Relaxed structures: I4/mmm Sr4As2O(001) on P-3m1 La2O3(0001)

3 cells of Sr4As2O(001) on 5 of La2O3(0001), with [1-10] along [1-100]; the film is strained by −0.7% and −4.4% in the plane and +1.4% along its normal. The learned potential PET-MAD placed the film on the substrate, for up to three pairs of terminations. DFT then relaxed up to 6 Å on each side of the interface, with the rest of the substrate held and the rest of the film rigid, and the same atoms of each slab alone.

The interface (18 As, 30 La, 54 O and 36 Sr atoms), relaxed in r2SCAN+rVV10:
138
Lattice="0 6.7967 0 -9.8102 -3.3984 0 0 0 56" pbc="T T F"
O -5.888 -1.136 7.445
O -7.849 2.262 7.445
O -3.925 2.262 7.445
O -0.001 2.262 7.445
O -1.963 5.66 7.445
La -7.851 -2.271 8.073
La -5.889 1.127 8.073
La -1.965 1.127 8.073
La -3.927 4.525 8.073
La -0.003 4.525 8.073
O -9.808 -3.392 9.608
O -7.846 0.007 9.608
O -3.921 0.007 9.608
O -5.883 3.405 9.608
O -1.959 3.405 9.608
La -5.889 -1.135 11.102
La -7.851 2.263 11.102
La -3.927 2.263 11.102
La -0.003 2.263 11.102
La -1.965 5.662 11.102
O -7.846 -2.265 11.776
O -9.808 1.134 11.776
O -5.884 1.134 11.776
O -1.96 1.134 11.776
O -3.922 4.532 11.776
O -5.886 -1.133 13.542
O -7.848 2.266 13.542
O -3.924 2.266 13.542
O 0 2.266 13.542
O -1.962 5.664 13.542
La -7.848 -2.266 14.2
La -5.886 1.133 14.2
La -1.962 1.133 14.2
La -3.924 4.531 14.2
La 0 4.531 14.2
O -7.848 0 15.69
O -3.924 0 15.69
O 0 0 15.69
O -5.886 3.398 15.69
O -1.962 3.398 15.69
La -5.886 -1.133 17.181
La -7.848 2.266 17.181
La -3.924 2.266 17.181
La 0 2.266 17.181
La -1.962 5.664 17.181
O -7.848 -2.266 17.839
O -5.886 1.133 17.839
O -1.962 1.133 17.839
O -3.924 4.531 17.839
O 0 4.531 17.839
O -3.86 2.252 19.592
O -2.027 5.652 19.59
O -5.83 -1.166 19.662
O -0.056 2.231 19.659
O -7.846 2.381 19.73
La -7.849 -2.123 20.278
La -5.833 1.143 20.266
La -1.984 1.052 20.347
La -3.902 4.451 20.347
La -0.054 4.541 20.266
O -7.853 0.188 21.501
O -5.521 3.181 21.873
O -0.361 6.578 21.868
O -4.074 0.028 21.958
O -1.8 3.439 21.955
La -7.849 2.265 22.794
O -7.847 -2.208 22.854
La -5.858 -1.129 23.258
La -0.024 2.278 23.258
La -4.09 2.12 23.635
La -1.798 5.523 23.626
O -9.457 1.081 23.993
O -6.236 1.077 23.99
O -1.874 1.1 24.168
O -4.009 4.494 24.172
Sr -7.845 1.172 26.045
Sr -1.438 1.327 26.547
Sr -4.443 4.728 26.55
As -7.845 -2.007 26.676
As -4.553 1.4 26.98
As -1.328 4.8 26.981
Sr -9.475 -0.302 29.193
Sr -6.218 -0.303 29.194
O -1.287 1.369 29.238
Sr -9.453 3.063 29.163
Sr -6.239 3.063 29.16
O -4.594 4.767 29.236
Sr -2.941 -0.327 29.324
Sr -2.941 3.071 29.324
O -7.846 1.369 29.482
As -7.846 -2.024 31.465
As -4.575 1.375 31.465
As -1.305 4.773 31.465
Sr -7.847 1.376 32.075
Sr -1.307 1.376 32.075
Sr -4.577 4.775 32.075
Sr -7.848 -2.022 34.602
Sr -4.579 1.376 34.602
Sr -1.308 4.775 34.602
As -7.848 1.374 35.213
As -1.308 1.374 35.213
As -4.578 4.773 35.213
O -7.847 -2.022 37.47
Sr -9.483 -0.323 37.471
Sr -6.211 -0.324 37.472
Sr -2.943 -0.323 37.471
O -4.577 1.377 37.47
Sr -9.481 3.075 37.472
Sr -6.213 3.075 37.471
Sr -2.941 3.075 37.472
O -1.307 4.775 37.47
As -7.846 1.375 39.73
As -1.305 1.375 39.73
As -4.575 4.773 39.73
Sr -7.847 -2.022 40.34
Sr -4.577 1.376 40.34
Sr -1.307 4.775 40.34
Sr -7.848 1.376 42.866
Sr -1.308 1.376 42.866
Sr -4.579 4.775 42.866
As -7.848 -2.024 43.478
As -4.578 1.374 43.478
As -1.308 4.773 43.478
Sr -9.483 -0.324 45.782
Sr -6.218 -0.327 45.782
Sr -2.942 -0.324 45.782
Sr -9.488 3.072 45.782
Sr -6.213 3.074 45.782
Sr -2.948 3.072 45.782
O -7.849 1.376 45.943
O -1.308 1.376 45.943
O -4.579 4.774 45.943
As -7.847 -2.03 48.011
As -4.577 1.368 48.011
As -1.307 4.766 48.011
Sr -7.848 1.386 48.563
Sr -1.308 1.386 48.563
Sr -4.578 4.784 48.563

The strained slab of I4/mmm Sr4As2O(001) alone (18 As, 9 O and 36 Sr atoms), relaxed in r2SCAN+rVV10:
63
Lattice="0 6.7967 0 -9.8102 -3.3984 0 0 0 35.84" pbc="T T F"
Sr -7.848 1.381 6.843
Sr -1.308 1.381 6.843
Sr -4.578 4.779 6.843
As -7.848 -2.021 7.37
As -4.578 1.377 7.37
As -1.308 4.776 7.37
O -7.848 1.379 9.422
O -1.308 1.379 9.422
O -4.578 4.777 9.422
Sr -9.482 -0.322 9.598
Sr -6.213 -0.321 9.598
Sr -2.942 -0.322 9.598
Sr -9.483 3.077 9.598
Sr -6.212 3.077 9.598
Sr -2.943 3.077 9.598
As -7.848 -2.021 11.916
As -4.578 1.377 11.916
As -1.308 4.776 11.916
Sr -7.85 1.379 12.526
Sr -1.31 1.379 12.526
Sr -4.58 4.777 12.526
Sr -7.851 -2.019 15.053
Sr -4.581 1.379 15.053
Sr -1.311 4.778 15.053
As -7.851 1.377 15.665
As -1.311 1.377 15.665
As -4.581 4.776 15.665
O -7.85 -2.019 17.922
Sr -9.485 -0.321 17.922
Sr -6.214 -0.321 17.923
Sr -2.945 -0.321 17.922
O -4.58 1.38 17.922
Sr -9.484 3.077 17.923
Sr -6.215 3.078 17.922
Sr -2.944 3.077 17.923
O -1.31 4.778 17.922
As -7.848 1.377 20.181
As -1.308 1.377 20.181
As -4.578 4.776 20.181
Sr -7.85 -2.019 20.791
Sr -4.58 1.379 20.791
Sr -1.31 4.778 20.791
Sr -7.851 1.379 23.318
Sr -1.311 1.379 23.318
Sr -4.581 4.778 23.318
As -7.851 -2.021 23.929
As -4.581 1.377 23.929
As -1.311 4.776 23.929
Sr -9.485 -0.322 26.234
Sr -6.22 -0.324 26.234
Sr -2.945 -0.322 26.234
Sr -9.49 3.075 26.234
Sr -6.215 3.077 26.234
Sr -2.95 3.075 26.234
O -7.851 1.379 26.395
O -1.311 1.379 26.395
O -4.581 4.777 26.395
As -7.849 -2.028 28.462
As -4.579 1.371 28.462
As -1.309 4.769 28.462
Sr -7.851 1.389 29.014
Sr -1.311 1.389 29.014
Sr -4.581 4.787 29.014
